Relaxed structures: Fddd TiSi2(010) on Cmc21 Si2N2O(010)

2 cells of TiSi2(010) on 1 of Si2N2O(010), with [100] along [001]; the film is strained by +4.3% and +1.5% in the plane and −0.8% along its normal. The learned potential PET-MAD placed the film on the substrate, for up to three pairs of terminations. DFT then relaxed up to 6 Å on each side of the interface, with the rest of the substrate held and the rest of the film rigid, and the same atoms of each slab alone.

The interface (28 N, 14 O, 52 Si and 12 Ti atoms), relaxed in r2SCAN+rVV10:
106
Lattice="4.8488 0 0 0 8.8743 0 0 0 44.8" pbc="T T F"
N 3.146 2.575 7.218
O 0.42 4.437 7.203
N 3.148 6.303 7.214
Si 4.65 2.983 7.575
Si 4.651 5.891 7.574
O 2.526 0.001 8.111
Si 2.441 1.605 8.382
Si 2.442 7.27 8.38
N 0.771 2.058 8.599
N 0.772 6.817 8.597
N 3.169 1.896 9.966
N 3.17 6.978 9.966
Si 4.847 1.571 10.094
Si 4.848 7.303 10.091
O 0.305 0 10.336
O 2.665 4.436 10.836
Si 2.427 2.857 11.179
Si 2.427 6.016 11.18
N 0.75 2.496 11.336
N 0.751 6.38 11.336
N 3.174 2.507 12.697
N 3.174 6.367 12.697
Si 4.848 2.869 12.844
Si 4.848 6.005 12.844
O 0.255 4.437 13.185
O 2.679 0 13.589
Si 2.423 1.568 13.929
Si 2.423 7.306 13.929
N 0.749 1.93 14.077
N 0.749 6.944 14.077
N 3.174 1.93 15.442
N 3.174 6.944 15.442
Si 4.848 1.568 15.589
Si 4.848 7.306 15.589
O 0.255 0 15.93
O 2.679 4.437 16.333
Si 2.423 2.869 16.674
Si 2.423 6.005 16.674
N 0.749 2.507 16.821
N 0.749 6.367 16.821
N 3.174 2.507 18.186
N 3.174 6.367 18.186
Si 4.848 2.869 18.334
Si 4.848 6.005 18.334
O 0.255 4.437 18.674
O 2.679 0 19.078
Si 2.423 1.568 19.418
Si 2.423 7.306 19.418
N 0.749 1.93 19.566
N 0.749 6.944 19.566
N 3.163 1.946 20.933
N 3.198 6.908 20.905
Si 4.835 1.564 21.078
Si 0.013 7.303 21.081
O 0.226 8.873 21.4
O 2.666 4.424 21.94
Si 2.401 2.837 22.199
Si 2.461 6.019 22.167
N 0.73 2.46 22.35
N 0.8 6.411 22.33
N 3.268 6.543 23.619
N 3.149 2.407 23.699
Si 4.782 2.867 23.828
Si 0.034 6.03 23.841
O 0.061 4.441 24.039
O 1.923 0.079 24.102
Si 2.316 7.481 24.684
Si 2.333 1.46 24.921
N 0.736 2.245 25.249
N 0.94 6.601 25.155
Si 1.412 3.278 26.575
Si 3.306 8.326 26.641
Ti 3.974 1.865 27.021
Ti 1.558 6.375 27.021
Si 3.052 4.317 27.817
Si 0.504 8.612 27.845
Si 4.081 6.424 28.242
Si 1.59 1.821 28.43
Ti 0.452 4.132 28.941
Ti 2.812 8.559 29.107
Si 4.036 1.919 29.785
Si 1.604 6.333 29.837
Si 2.836 4.118 30.38
Si 0.395 8.572 30.402
Ti 4.027 6.357 31.038
Ti 1.613 1.926 31.076
Si 0.397 4.136 31.836
Si 2.822 8.574 31.836
Si 4.037 1.918 32.427
Si 1.612 6.355 32.427
Ti 2.823 4.138 33.16
Ti 0.399 8.575 33.16
Si 1.61 1.914 33.842
Si 4.035 6.351 33.842
Si 0.416 4.128 34.403
Si 2.84 8.565 34.403
Ti 4.033 1.927 35.162
Ti 1.608 6.364 35.162
Si 2.813 4.125 35.973
Si 0.388 8.562 35.973
Si 1.697 1.959 36.318
Si 4.122 6.396 36.318
Ti 0.388 4.091 37.116
Ti 2.812 8.528 37.116
Si 4.691 1.431 37.703
Si 2.267 5.868 37.703

The strained slab of Fddd TiSi2(010) alone (24 Si and 12 Ti atoms), relaxed in r2SCAN+rVV10:
36
Lattice="4.8488 0 0 0 8.8743 0 0 0 25.6" pbc="T T F"
Si 0.609 3.99 7.188
Si 3.93 7.635 7.173
Ti 4.121 1.93 7.772
Ti 1.607 6.322 7.771
Si 2.927 4.128 8.354
Si 0.59 8.711 8.58
Si 1.702 1.983 8.841
Si 4.01 6.183 9.059
Ti 2.896 8.519 9.676
Ti 0.448 4.099 9.798
Si 4.091 1.881 10.471
Si 1.674 6.314 10.493
Si 2.885 4.109 11.042
Si 0.467 8.54 11.067
Ti 1.662 1.899 11.721
Ti 4.095 6.34 11.753
Si 0.449 4.111 12.515
Si 2.873 8.549 12.515
Si 4.088 1.893 13.106
Si 1.664 6.33 13.106
Ti 2.875 4.113 13.839
Ti 0.451 8.55 13.839
Si 1.662 1.889 14.521
Si 4.086 6.326 14.521
Si 0.467 4.103 15.082
Si 2.892 8.54 15.082
Ti 4.084 1.902 15.841
Ti 1.66 6.339 15.841
Si 2.864 4.099 16.653
Si 0.44 8.537 16.653
Si 1.749 1.934 16.998
Si 4.173 6.371 16.998
Ti 0.439 4.066 17.796
Ti 2.864 8.503 17.796
Si 4.743 1.406 18.382
Si 2.319 5.843 18.382

The interface (28 N, 14 O, 52 Si and 12 Ti atoms), relaxed in r2SCAN+rVV10:
106
Lattice="4.8488 0 0 0 8.8743 0 0 0 44.8" pbc="T T F"
O 2.941 0.002 6.891
N 0.738 1.727 7.434
N 0.739 7.149 7.434
Si 2.283 1.341 7.564
Si 2.285 7.535 7.561
N 3.2 1.956 8.808
N 3.2 6.92 8.806
Si 0.031 1.547 8.942
Si 0.031 7.331 8.942
O 0.117 0.002 9.502
O 2.716 4.438 9.695
Si 2.417 2.892 10.048
Si 2.416 5.984 10.048
N 0.75 2.534 10.175
N 0.75 6.344 10.176
N 3.174 2.513 11.546
N 3.175 6.363 11.545
Si 0 2.872 11.689
Si 0 6.002 11.69
O 0.246 4.437 12.047
O 2.679 0 12.431
Si 2.423 1.568 12.771
Si 2.423 7.306 12.771
N 0.749 1.93 12.919
N 0.749 6.944 12.919
N 3.174 1.93 14.284
N 3.174 6.944 14.284
Si 4.848 1.568 14.431
Si 4.848 7.306 14.431
O 0.255 0 14.772
O 2.679 4.437 15.175
Si 2.423 2.869 15.516
Si 2.423 6.005 15.516
N 0.749 2.507 15.663
N 0.749 6.367 15.663
N 3.174 2.507 17.028
N 3.174 6.367 17.028
Si 4.848 2.869 17.176
Si 4.848 6.005 17.176
O 0.255 4.437 17.516
O 2.679 0 17.92
Si 2.423 1.568 18.261
Si 2.423 7.306 18.261
N 0.749 1.93 18.408
N 0.749 6.944 18.408
N 3.174 1.93 19.773
N 3.174 6.944 19.773
Si 4.848 1.568 19.921
Si 4.848 7.306 19.921
O 0.256 0.001 20.263
O 2.683 4.451 20.63
Si 2.42 2.891 20.986
Si 2.421 6.008 21.01
N 0.746 2.523 21.141
N 0.743 6.358 21.142
N 3.163 2.555 22.505
N 3.16 6.34 22.546
Si 4.838 6 22.65
Si 4.838 2.89 22.651
O 0.267 4.446 23.007
O 2.525 0.005 23.069
Si 2.381 1.518 23.631
Si 2.405 7.384 23.707
N 0.736 1.952 23.874
N 0.735 6.958 23.856
N 3.169 1.644 25.153
N 3.138 7.367 25.272
Si 4.838 7.37 25.343
Si 0.047 1.614 25.435
O 0.572 0.012 25.71
Si 2.639 2.308 26.669
Si 0.915 5.691 26.787
Ti 2.459 7.779 27.172
Ti 0.237 3.346 27.44
Si 3.728 5.654 28.141
Si 1.327 1.093 28.268
Si 0.074 7.855 28.595
Si 2.619 3.556 28.695
Ti 3.789 1.278 29.308
Ti 1.376 5.711 29.394
Si 2.568 7.92 30.122
Si 0.159 3.491 30.161
Si 1.369 1.282 30.72
Si 3.779 5.704 30.676
Ti 2.585 3.48 31.441
Ti 0.153 7.923 31.385
Si 3.785 1.258 32.164
Si 1.361 5.695 32.164
Si 0.151 3.477 32.755
Si 2.576 7.914 32.755
Ti 1.363 1.26 33.488
Ti 3.787 5.697 33.488
Si 2.574 3.473 34.17
Si 0.149 7.91 34.17
Si 3.804 1.25 34.731
Si 1.379 5.687 34.731
Ti 0.147 3.486 35.49
Ti 2.572 7.923 35.49
Si 1.352 1.246 36.301
Si 3.776 5.683 36.301
Si 2.661 3.518 36.647
Si 0.236 7.955 36.647
Ti 3.776 1.213 37.444
Ti 1.351 5.65 37.444
Si 0.806 2.99 38.031
Si 3.231 7.427 38.031
